Relaxed structures from a DFT study of In on Al's site near the interface of amorphous Al2O3 on amorphous InGaZn4O7

They can include metastable forms and reference structures, such as a clean host or a free molecule. Learned potentials proposed many of the starting structures, and made any amorphous part.

A periodic cell (Al51Ga11In12O155Zn44), relaxed in r2SCAN:
273
Lattice="11 0 0 0 11 0 0 0 25.5228" pbc="T T T"
Zn 3.517 4.399 0.025
Zn 0.568 1.366 0.209
O 5.483 3.896 0.151
O 8.563 7.744 0.158
Al 10.675 4.587 0.337
Zn 2.197 7.035 0.439
Zn 5.086 8.636 0.386
Ga 6.64 0.494 0.517
Zn 10.506 7.899 0.481
O 7.006 9.724 0.563
In 7.561 5.807 0.682
O 3.205 8.879 0.777
Zn 8.617 2.281 1.441
O 2.971 5.608 1.405
O 5.997 7.191 1.415
O 3.922 1.876 1.643
O 10.428 1.546 1.815
O 6.859 1.35 2.123
O 7.757 3.965 2.052
O 10.853 4.462 2.124
O 0.884 7.591 2.105
In 7.751 8.443 2.108
In 5.692 3.184 2.256
Zn 4.447 6.508 2.372
O 8.659 6.572 2.539
Zn 1.356 5.677 2.599
Zn 2.379 8.922 2.651
O 1.694 10.71 2.839
Zn 10.763 10.871 2.801
O 9.553 9.35 2.916
Ga 3.055 0.956 3.021
Zn 0.335 2.753 3.156
O 4.847 4.861 3.291
In 8.954 4.8 3.63
Zn 10.501 7.698 3.569
O 3.795 7.905 3.608
O 6.949 9.591 3.616
O 2.164 2.425 3.785
O 4.378 10.993 3.837
Zn 6.284 0.627 3.877
O 5.511 2.521 4.354
O 1.971 5.45 4.448
Zn 5.304 8.901 4.439
Ga 8.639 10.009 4.566
O 10.204 3.33 4.691
In 3.433 3.81 4.675
O 10.285 0.149 4.766
Zn 5.749 5.704 4.793
O 0.916 8.369 4.879
O 9.986 6.256 5
Zn 2.604 7.311 5.077
O 7.685 0.431 5.343
O 7.576 4.995 5.261
Zn 0.898 10.277 5.437
O 6.33 7.345 5.534
Zn 4.265 0.406 5.747
In 0.397 4.777 5.737
O 8.928 8.582 5.692
Zn 9.445 1.562 5.902
Ga 8.103 6.839 5.886
O 4.672 4.636 6.074
In 6.461 3.199 6.175
O 5.184 9.733 6.183
O 2.429 0.166 6.259
O 1.875 3.538 6.634
In 10.704 7.864 6.626
O 3.272 7.755 6.823
Zn 6.7 10.79 6.937
O 5.401 1.429 7.012
Zn 1.56 1.627 7.062
O 8.218 2.446 7.14
Zn 5.354 8.15 7.249
O 0.598 6.104 7.416
O 0.647 9.518 7.419
O 10.729 1.449 7.568
Zn 2.708 9.529 7.574
O 8.773 6.894 7.687
Zn 4.721 5.107 7.943
O 6.27 4.017 8.196
Zn 2.389 6.74 8.188
Zn 9.735 2.843 8.533
Ga 1.988 3.832 8.501
O 5.613 6.752 8.529
O 6.838 9.601 8.46
Zn 4.269 1.176 8.57
Zn 0.03 10.851 8.695
Zn 7.035 2.342 8.796
O 2.614 2.14 8.93
Zn 7.305 5.611 8.864
Zn 10.247 5.686 8.933
O 3.884 10.301 8.937
O 3.151 5.12 9.059
In 8.437 8.474 9.209
O 0.372 3.944 9.333
O 8.788 4.454 9.331
O 2.178 7.972 9.598
O 9.545 10.144 9.77
O 5.721 1.382 9.927
O 8.597 2.021 10.074
O 10.344 7.205 10.147
Zn 5.734 10.195 10.077
O 1.167 0.007 10.289
O 7.533 7.048 10.437
Zn 5.553 7.269 10.399
In 2.85 9.639 10.717
Ga 8.574 0.369 10.875
Ga 1.043 7.315 10.89
In 2.15 1.73 11.009
Ga 8.443 3.665 11.102
Zn 3.501 5.116 11.172
O 4.739 8.805 11.247
O 6.617 3.9 11.323
Zn 0.4 4.409 11.325
Ga 5.452 2.451 11.383
O 7.186 10.339 11.387
Zn 10.818 9.992 11.515
O 3.768 3.208 11.623
O 1.729 5.752 11.565
O 3.489 0.342 11.833
O 9.606 4.932 11.837
Zn 8.996 6.913 11.754
O 4.973 6.114 11.942
O 1.228 8.773 12.02
O 0.729 2.7 12.185
O 9.777 0.416 12.26
O 9.441 8.601 12.678
O 8.428 2.601 12.834
Zn 6.528 5.296 12.752
Zn 4.718 7.791 12.98
Zn 7.791 9.538 13.04
O 5.667 1.586 13.108
Ga 10.18 2.01 13.168
Al 4.136 0.573 13.429
O 8.024 6.201 13.643
Zn 0.063 8.385 13.746
Zn 9.8 5.361 13.816
Zn 4.255 3.37 13.88
O 0.344 6.504 13.96
O 3.042 7.51 13.969
Ga 7.104 2.407 14.08
O 6.284 8.261 14.136
Zn 1.574 2.723 14.167
O 3.229 1.74 14.288
O 6.146 4.046 14.314
O 2.686 4.483 14.308
O 4.214 10.015 14.33
O 0.261 1.248 14.42
O 10.386 3.645 14.404
Al 1.997 6.137 14.363
O 7.216 10.561 14.617
Al 2.867 8.952 14.943
O 1.224 9.571 14.867
Al 7.552 7.286 14.977
Al 5.766 9.728 15.24
Al 0.401 10.988 15.548
O 7.804 1.847 15.712
Al 8.166 0.139 15.941
O 8.853 7.964 15.906
Al 5.914 4.702 16.044
O 9.77 10.44 16.006
Al 10.653 3.687 16.1
O 4.423 5.679 16.066
O 4.56 3.256 16.189
Al 3.031 4.391 16.23
O 1.993 6.045 16.196
O 1.438 3.298 16.313
O 6.92 6.286 16.297
O 5.282 0.169 16.554
O 3.223 8.487 16.611
O 10.072 5.316 16.682
O 6.231 8.885 16.724
O 1.035 0.488 17.041
O 7.381 4.055 16.98
Al 9.768 8.932 16.974
Al 4.791 1.778 17.098
O 9.851 2.698 17.268
Al 3.545 6.584 17.338
O 0.327 8.22 17.346
Al 7.918 2.417 17.505
Al 8.409 5.405 17.453
Al 1.582 2.013 17.57
O 7.716 0.068 17.695
In 0.643 6.11 17.804
Al 6.435 7.502 17.832
Al 1.943 8.824 17.797
O 3.268 1.598 18.005
O 3.002 4.744 18.043
Al 6.056 10.269 17.963
O 6.131 2.29 18.194
O 4.986 6.659 18.46
O 7.754 6.606 18.614
O 2.371 7.262 18.599
O 9.44 9.47 18.686
O 2.27 10.086 18.924
O 1.052 2.973 18.978
Al 10.113 3.046 19.104
O 9.184 4.607 19.058
O 6.079 8.868 19.118
Al 8.908 0.149 19.234
O 8.687 1.917 19.156
Al 3.35 0.415 19.321
O 5.095 0.139 19.358
Al 5.798 3.07 19.709
Al 2.568 4.14 19.656
O 1.014 5.474 19.912
O 6.445 4.686 20.02
Al 8.204 5.647 20.131
Al 5.191 5.931 20.056
Al 10.024 8.562 20.064
O 4.008 3.062 20.169
O 0.756 8.482 20.228
O 10.688 0.32 20.268
O 9.428 7 20.443
Al 2.077 7.107 20.369
Al 1.187 10.223 20.477
O 3.545 5.593 20.595
Al 5.1 8.645 20.568
O 7.781 10.797 20.58
Al 6.139 0.317 20.87
O 2.467 0.471 20.858
O 10.434 3.11 20.936
O 3.363 8.338 20.977
O 6.013 2.053 21.152
O 5.868 7.135 21.18
Al 0.425 4.509 21.33
Al 10.727 1.512 21.66
O 9.533 9.205 21.651
O 5.333 9.969 21.678
O 2.061 3.918 21.816
Al 4.422 2.575 21.874
O 8.358 5.587 21.988
O 1.828 6.675 22.111
Al 9.055 7.334 22.169
Al 8.43 10.503 22.25
O 0.942 10.142 22.425
O 9.245 1.156 22.544
Al 3.258 5.341 22.461
Al 2.352 0.368 22.654
O 4.015 1.139 22.801
O 4.696 4.08 22.794
Al 3.018 8.075 22.771
O 1.083 1.719 22.866
O 10.739 4.879 22.932
O 6.856 0.318 23.016
O 7.645 7.954 22.987
O 4.223 6.798 23.136
Al 5.994 7.208 23.074
Al 8.907 4.628 23.336
O 10.449 7.52 23.274
O 7.528 3.396 23.386
Al 10.629 9.328 23.416
Al 5.095 10.538 23.402
O 3.287 9.824 23.47
Al 7.899 1.679 23.562
Al 1.602 3.313 23.697
Al 0.822 6.379 23.658
O 8.98 9.956 23.914
Al 6.017 4.23 24.005
O 2.241 5.072 23.999
O 5.757 8.84 24.095
O 6.563 5.876 24.189
O 1.965 7.851 24.227
Al 7.71 8.885 24.553
O 3.01 2.772 24.672
Al 2.128 9.573 24.994
O 5.047 0.4 25.086
O 0.389 3.183 25.07
O 9.066 4.747 25.115
O 0.312 9.51 25.125
O 2.163 0.368 25.293
O 8.001 1.492 25.285
O 0.347 6.151 25.421
Al 3.619 1.383 25.491

A periodic cell (Al51Ga11In12O155Zn44), relaxed in r2SCAN:
273
Lattice="11 0 0 0 11 0 0 0 25.5228" pbc="T T T"
Al 3.605 1.368 0.05
Zn 3.563 4.418 0.052
Zn 0.539 1.346 0.198
O 5.518 3.919 0.176
O 8.541 7.75 0.174
Al 10.657 4.6 0.366
Zn 2.226 6.976 0.381
Zn 5.071 8.64 0.396
Ga 6.633 0.503 0.523
Zn 10.495 7.912 0.456
O 6.988 9.732 0.594
In 7.535 5.813 0.668
O 3.188 8.848 0.794
Zn 8.615 2.302 1.433
O 2.981 5.614 1.447
O 5.998 7.199 1.436
O 3.951 1.876 1.71
O 10.42 1.557 1.838
O 6.872 1.368 2.129
O 7.757 3.982 2.071
O 0.867 7.604 2.096
In 7.742 8.45 2.126
O 10.838 4.483 2.156
In 5.697 3.195 2.279
Zn 4.453 6.518 2.392
Zn 1.349 5.704 2.593
O 8.687 6.601 2.57
Zn 2.356 8.896 2.641
Zn 10.734 10.892 2.799
O 9.544 9.364 2.946
O 1.68 10.681 3.035
Ga 3.055 0.951 3.061
Zn 0.34 2.774 3.165
O 4.871 4.876 3.327
Zn 10.481 7.683 3.536
In 8.956 4.816 3.637
O 3.799 7.912 3.624
O 6.957 9.582 3.659
O 2.165 2.433 3.809
O 4.413 10.978 3.819
Zn 6.322 0.615 3.852
O 5.484 2.507 4.39
O 1.961 5.458 4.449
Zn 5.266 8.957 4.444
Ga 8.66 10.014 4.599
O 10.213 3.357 4.71
In 3.437 3.837 4.68
O 10.299 0.158 4.79
Zn 5.752 5.754 4.829
O 0.935 8.367 4.843
O 9.97 6.293 5.039
Zn 2.615 7.294 5.075
Zn 1.028 10.312 5.242
O 7.686 0.44 5.348
O 7.577 5.013 5.272
O 6.372 7.383 5.567
Zn 4.334 0.541 5.694
In 0.394 4.811 5.751
O 8.942 8.633 5.787
Zn 9.463 1.581 5.895
Ga 8.146 6.858 5.91
O 4.672 4.662 6.095
O 2.481 0.244 6.166
In 6.478 3.241 6.17
O 5.086 9.764 6.208
O 1.875 3.577 6.645
In 10.769 7.936 6.603
O 3.304 7.723 6.818
Zn 6.678 10.793 6.907
O 5.443 1.46 7.039
Zn 1.567 1.649 7.011
O 8.239 2.476 7.121
Zn 5.396 8.154 7.244
O 0.615 6.156 7.422
O 0.808 9.511 7.415
Zn 2.879 9.6 7.383
O 10.751 1.485 7.571
O 8.785 6.887 7.726
Zn 4.73 5.122 7.971
O 6.287 4.03 8.207
Zn 2.393 6.78 8.198
O 6.804 9.603 8.42
Zn 9.749 2.864 8.52
Ga 2.025 3.829 8.509
O 5.646 6.757 8.533
Zn 4.28 1.179 8.568
Zn 0.092 10.842 8.61
Zn 7.035 2.327 8.757
Zn 7.343 5.611 8.848
O 2.612 2.115 8.88
Zn 10.287 5.709 8.936
O 3.904 10.292 8.903
O 3.164 5.12 9.109
In 8.391 8.493 9.16
O 8.836 4.457 9.324
O 0.443 3.998 9.396
O 9.569 10.127 9.673
O 2.403 7.74 9.808
O 5.74 1.376 9.919
O 8.602 2.02 10.035
Zn 5.744 10.22 10.062
O 10.477 7.127 10.244
O 1.215 10.971 10.222
O 7.578 7.054 10.424
Zn 5.574 7.274 10.392
In 2.895 9.605 10.661
Ga 8.6 0.358 10.802
In 2.182 1.696 10.97
Ga 1.138 7.242 11.013
Ga 8.46 3.652 11.079
Zn 3.546 5.098 11.176
O 4.812 8.836 11.239
O 6.641 3.906 11.33
O 7.231 10.323 11.333
Ga 5.457 2.469 11.361
Zn 0.457 4.394 11.36
Zn 10.849 9.992 11.373
O 3.756 3.179 11.503
Zn 9.032 6.918 11.737
O 3.516 0.302 11.799
O 9.64 4.907 11.821
O 4.997 6.135 11.938
O 1.797 5.745 11.969
O 1.239 8.8 11.993
O 0.76 2.657 12.149
O 9.817 0.397 12.164
O 9.417 8.615 12.656
O 8.461 2.581 12.815
Zn 6.527 5.307 12.767
Zn 4.794 7.842 12.973
Zn 7.78 9.573 13.026
O 5.659 1.615 13.094
Ga 10.213 1.959 13.116
Al 4.158 0.514 13.398
O 8.06 6.214 13.642
Zn 0.069 8.519 13.608
Zn 9.712 5.211 13.773
O 3.062 7.524 13.841
Zn 4.324 3.248 14.001
Al 2.071 6.049 13.956
O 0.284 6.559 14.022
Ga 7.126 2.429 14.061
Zn 1.593 2.643 14.158
O 2.739 4.395 14.207
O 6.37 8.28 14.156
O 3.228 1.638 14.28
O 6.196 4.068 14.313
O 4.259 9.964 14.319
O 0.268 1.16 14.355
O 10.459 3.587 14.367
O 7.205 10.622 14.594
O 1.231 9.53 14.817
Al 2.885 8.898 14.92
Al 7.626 7.29 15.003
Al 5.802 9.737 15.272
Al 0.392 10.938 15.529
O 7.769 1.919 15.717
Al 8.12 0.23 15.938
O 1.993 6.048 15.943
O 9.082 7.874 15.925
O 4.411 5.686 16.013
O 9.699 10.481 15.954
O 4.56 3.226 16.119
Al 10.634 3.618 16.096
Al 2.985 4.416 16.122
Al 5.902 4.724 16.05
In 0.101 6.786 16.137
O 1.431 3.262 16.242
O 6.943 6.308 16.288
O 9.873 5.21 16.5
O 5.304 0.144 16.565
O 3.216 8.466 16.589
O 6.436 8.918 16.731
O 0.981 0.49 17.011
O 7.293 4.056 17.047
Al 9.694 9.102 17.05
Al 4.788 1.775 17.087
O 0.335 8.503 17.247
O 9.81 2.678 17.282
Al 3.477 6.503 17.361
Al 1.581 1.994 17.518
Al 8.368 5.36 17.507
Al 7.879 2.425 17.58
O 7.728 0.158 17.712
Al 6.403 7.497 17.85
O 3.054 4.727 17.912
Al 1.99 8.764 17.862
O 3.257 1.569 17.953
Al 6.077 10.297 18.005
O 6.08 2.288 18.232
O 4.982 6.604 18.433
O 7.728 6.608 18.625
O 2.377 7.227 18.595
O 9.36 9.493 18.74
O 1.051 2.943 18.913
O 2.266 10.097 18.922
Al 10.142 3.082 19.121
O 9.145 4.597 19.059
O 5.969 8.863 19.094
O 8.688 1.962 19.224
Al 8.911 0.205 19.32
Al 3.326 0.442 19.322
O 5.072 0.154 19.375
Al 2.476 4.184 19.461
Al 5.694 3.098 19.734
O 3.887 3.094 20.115
O 6.414 4.692 20.055
O 1.12 5.305 20.064
Al 5.171 5.95 20.07
Al 9.99 8.544 20.086
Al 8.188 5.634 20.153
O 0.717 8.457 20.185
O 10.655 0.292 20.282
Al 2.008 6.983 20.323
O 9.347 7.015 20.473
Al 1.179 10.184 20.462
O 3.55 5.593 20.632
Al 5.014 8.672 20.58
O 7.714 10.82 20.598
Al 6.073 0.37 20.919
O 2.412 0.498 20.85
O 10.516 3.058 20.96
O 3.285 8.351 20.983
O 5.855 2.094 21.184
O 5.829 7.179 21.188
Al 0.562 4.386 21.434
Al 10.722 1.462 21.701
O 9.506 9.214 21.671
O 5.264 9.997 21.695
Al 4.2 2.653 21.873
O 8.362 5.563 22.024
O 2.174 3.772 22.067
O 1.809 6.651 22.141
Al 9.014 7.315 22.195
Al 8.376 10.494 22.261
O 0.924 10.108 22.397
O 9.209 1.142 22.544
Al 3.266 5.357 22.511
Al 2.318 0.354 22.64
O 3.933 1.173 22.827
O 4.686 4.106 22.828
Al 2.95 8.084 22.757
O 6.807 0.342 23.017
O 1.029 1.65 22.985
O 10.776 4.828 22.979
O 7.612 7.962 23.001
Al 5.953 7.237 23.08
O 4.19 6.847 23.165
Al 8.941 4.598 23.347
O 10.414 7.509 23.293
O 7.535 3.399 23.402
Al 10.591 9.327 23.4
Al 5.041 10.571 23.419
O 3.236 9.854 23.507
Al 7.874 1.681 23.565
Al 0.8 6.374 23.671
Al 1.62 3.299 23.803
O 8.939 9.961 23.926
Al 6.022 4.238 23.998
O 2.261 5.117 24.103
O 5.737 8.874 24.113
O 6.521 5.899 24.202
O 1.915 7.877 24.236
Al 7.677 8.89 24.569
O 3 2.766 24.787
Al 2.102 9.577 25.028
O 5.03 0.415 25.112
O 0.376 3.184 25.136
O 9.054 4.747 25.132
O 0.277 9.549 25.114
O 7.997 1.491 25.289
O 0.321 6.161 25.442
O 2.16 0.337 25.493

A periodic cell (Al51Ga11In12O155Zn44, charge -1, net moment 1 μB), relaxed in r2SCAN:
273
Lattice="11 0 0 0 11 0 0 0 25.5228" pbc="T T T"
Al 3.599 1.362 0.034
Zn 3.552 4.41 0.054
Zn 0.534 1.342 0.21
O 5.503 3.903 0.16
O 8.537 7.746 0.165
Al 10.65 4.59 0.36
Zn 2.202 6.985 0.404
Zn 5.061 8.631 0.399
Ga 6.621 0.494 0.521
Zn 10.484 7.901 0.471
O 6.983 9.725 0.591
In 7.528 5.799 0.676
O 3.178 8.853 0.788
Zn 8.604 2.288 1.439
O 2.975 5.608 1.44
O 5.985 7.196 1.425
O 3.942 1.863 1.692
O 10.408 1.538 1.827
O 6.859 1.358 2.123
O 7.737 3.965 2.058
O 10.834 4.47 2.144
O 0.867 7.591 2.084
In 7.735 8.436 2.131
In 5.68 3.184 2.285
Zn 4.451 6.503 2.397
O 8.658 6.57 2.536
Zn 1.347 5.678 2.602
Zn 2.356 8.89 2.653
Zn 10.731 10.882 2.807
O 9.545 9.34 2.956
O 1.679 10.677 3.008
Ga 3.053 0.946 3.058
Zn 0.332 2.761 3.164
O 4.866 4.864 3.333
Zn 10.503 7.677 3.542
In 8.943 4.801 3.628
O 3.8 7.906 3.62
O 6.962 9.572 3.667
Zn 6.337 0.6 3.847
O 2.16 2.426 3.798
O 4.42 10.963 3.795
O 5.467 2.481 4.406
Zn 5.25 8.973 4.443
O 1.95 5.457 4.457
Ga 8.669 10.004 4.615
O 10.195 3.341 4.702
In 3.422 3.833 4.704
O 10.306 0.147 4.791
Zn 5.752 5.763 4.828
O 0.958 8.38 4.83
O 9.958 6.314 5.018
Zn 2.622 7.277 5.079
O 7.691 0.437 5.348
O 7.573 5.011 5.268
Zn 1.046 10.326 5.255
O 6.384 7.395 5.562
Zn 4.364 0.602 5.659
In 0.373 4.806 5.763
O 8.946 8.651 5.84
Zn 9.47 1.596 5.877
Ga 8.16 6.857 5.907
O 2.513 0.277 6.143
O 4.685 4.669 6.098
In 6.487 3.252 6.17
O 5.059 9.782 6.213
O 1.9 3.585 6.645
In 10.801 7.959 6.597
O 3.327 7.717 6.814
Zn 6.676 10.795 6.904
Zn 1.572 1.662 6.994
O 5.465 1.468 7.054
O 8.246 2.478 7.121
Zn 5.415 8.149 7.23
Zn 2.955 9.624 7.332
O 0.623 6.177 7.426
O 0.858 9.534 7.397
O 10.762 1.487 7.566
O 8.764 6.85 7.732
Zn 4.734 5.126 7.971
O 6.29 4.028 8.221
Zn 2.403 6.793 8.199
O 6.802 9.602 8.415
Zn 9.751 2.873 8.502
Ga 2.033 3.837 8.508
O 5.649 6.761 8.538
Zn 4.282 1.188 8.562
Zn 0.106 10.843 8.596
Zn 7.035 2.315 8.745
Zn 7.35 5.611 8.835
O 2.625 2.128 8.903
Zn 10.292 5.711 8.919
O 3.919 10.301 8.909
O 3.174 5.123 9.125
In 8.398 8.486 9.123
O 8.842 4.458 9.333
O 0.453 4.002 9.402
O 9.579 10.119 9.668
O 2.424 7.733 9.823
O 5.74 1.379 9.925
O 8.609 2.017 10.032
Zn 5.75 10.222 10.055
O 1.22 10.972 10.22
O 10.491 7.114 10.251
O 7.584 7.07 10.426
Zn 5.584 7.283 10.391
In 2.9 9.61 10.65
Ga 8.609 0.353 10.791
In 2.184 1.701 10.972
Ga 1.15 7.236 11.015
Ga 8.466 3.65 11.069
Zn 3.554 5.102 11.164
O 4.816 8.842 11.246
O 6.65 3.9 11.343
O 7.227 10.343 11.339
Ga 5.467 2.465 11.365
Zn 0.46 4.395 11.353
Zn 10.857 9.989 11.354
O 3.773 3.186 11.564
Zn 9.04 6.919 11.722
O 3.504 0.302 11.812
O 9.642 4.903 11.827
O 5.002 6.136 11.94
O 1.804 5.743 11.984
O 1.239 8.798 11.995
O 9.824 0.389 12.161
O 0.764 2.658 12.161
O 9.409 8.605 12.672
O 8.463 2.574 12.822
Zn 6.535 5.309 12.762
Zn 4.79 7.841 12.966
Zn 7.777 9.573 13.016
O 5.66 1.605 13.103
Ga 10.213 1.952 13.111
Al 4.154 0.515 13.405
Zn 0.07 8.522 13.601
O 8.059 6.206 13.651
Zn 9.712 5.21 13.768
O 3.061 7.521 13.847
Al 2.069 6.046 13.948
Zn 4.31 3.257 13.952
O 0.284 6.56 14.026
Ga 7.123 2.428 14.06
Zn 1.59 2.639 14.157
O 2.731 4.395 14.216
O 6.363 8.274 14.16
O 3.228 1.637 14.296
O 6.189 4.065 14.309
O 4.255 9.963 14.323
O 0.259 1.161 14.364
O 10.46 3.59 14.372
O 7.205 10.612 14.597
O 1.229 9.53 14.821
Al 2.883 8.897 14.92
Al 7.622 7.286 15.002
Al 5.8 9.729 15.269
Al 0.388 10.936 15.532
O 7.761 1.912 15.721
Al 8.115 0.224 15.938
O 9.074 7.87 15.932
Al 5.894 4.716 16.042
O 4.409 5.684 16.013
O 1.993 6.048 15.953
O 9.696 10.479 15.958
O 4.558 3.226 16.115
Al 10.633 3.619 16.097
Al 2.987 4.409 16.119
In 0.098 6.785 16.134
O 1.428 3.259 16.246
O 6.938 6.305 16.29
O 9.872 5.21 16.509
O 5.3 0.14 16.564
O 3.212 8.467 16.59
O 6.426 8.913 16.732
O 0.975 0.488 17.015
O 7.288 4.054 17.041
Al 9.689 9.098 17.05
Al 4.783 1.772 17.076
O 0.331 8.501 17.247
O 9.806 2.678 17.279
Al 3.467 6.497 17.356
Al 1.579 1.991 17.519
Al 8.359 5.36 17.502
Al 7.875 2.425 17.574
O 7.723 0.144 17.711
Al 6.394 7.491 17.846
O 3.254 1.562 17.949
O 3.052 4.719 17.913
Al 1.986 8.761 17.861
Al 6.07 10.293 18.004
O 6.076 2.282 18.225
O 4.972 6.602 18.432
O 7.718 6.604 18.625
O 2.369 7.223 18.592
O 9.357 9.486 18.74
O 1.047 2.938 18.914
O 2.263 10.093 18.921
Al 10.135 3.078 19.116
O 9.134 4.591 19.056
O 5.963 8.858 19.092
O 8.682 1.955 19.216
Al 8.903 0.198 19.315
Al 3.324 0.438 19.322
O 5.069 0.15 19.377
Al 2.474 4.182 19.464
Al 5.688 3.088 19.728
O 6.406 4.682 20.046
O 3.882 3.081 20.109
O 1.111 5.302 20.056
Al 5.164 5.941 20.065
Al 9.986 8.538 20.084
Al 8.181 5.629 20.15
O 0.713 8.454 20.181
O 10.649 0.288 20.276
Al 2.001 6.978 20.32
O 9.344 7.007 20.467
Al 1.174 10.181 20.462
O 3.542 5.581 20.622
Al 5.009 8.66 20.576
O 7.709 10.812 20.593
O 2.407 0.49 20.849
Al 6.07 0.362 20.927
O 10.505 3.054 20.952
O 3.281 8.339 20.977
O 5.852 2.088 21.178
O 5.825 7.168 21.181
Al 0.553 4.382 21.427
Al 10.714 1.459 21.695
O 9.499 9.208 21.664
O 5.259 9.983 21.691
Al 4.195 2.645 21.869
O 8.353 5.559 22.017
O 2.167 3.766 22.051
O 1.804 6.644 22.134
Al 9.009 7.309 22.191
Al 8.372 10.486 22.257
O 0.914 10.104 22.395
O 9.201 1.137 22.536
Al 3.259 5.347 22.506
Al 2.309 0.348 22.644
O 3.929 1.163 22.816
O 4.682 4.1 22.814
Al 2.947 8.073 22.754
O 6.799 0.335 23.001
O 1.023 1.65 22.966
O 10.765 4.824 22.967
O 7.606 7.959 22.994
Al 5.95 7.227 23.078
O 4.186 6.836 23.154
Al 8.93 4.593 23.343
O 10.412 7.502 23.28
O 7.526 3.392 23.389
Al 10.586 9.318 23.402
Al 5.033 10.553 23.416
O 3.231 9.839 23.493
Al 7.864 1.674 23.561
Al 0.797 6.367 23.67
Al 1.614 3.293 23.794
O 8.932 9.955 23.919
Al 6.013 4.23 23.994
O 2.251 5.106 24.089
O 5.73 8.863 24.109
O 6.52 5.89 24.191
O 1.914 7.864 24.232
Al 7.672 8.882 24.57
O 3 2.762 24.767
Al 2.094 9.567 25.021
O 5.023 0.403 25.098
O 0.371 3.177 25.123
O 9.048 4.739 25.121
O 0.271 9.532 25.109
O 7.982 1.482 25.281
O 2.151 0.337 25.44
O 0.311 6.153 25.432
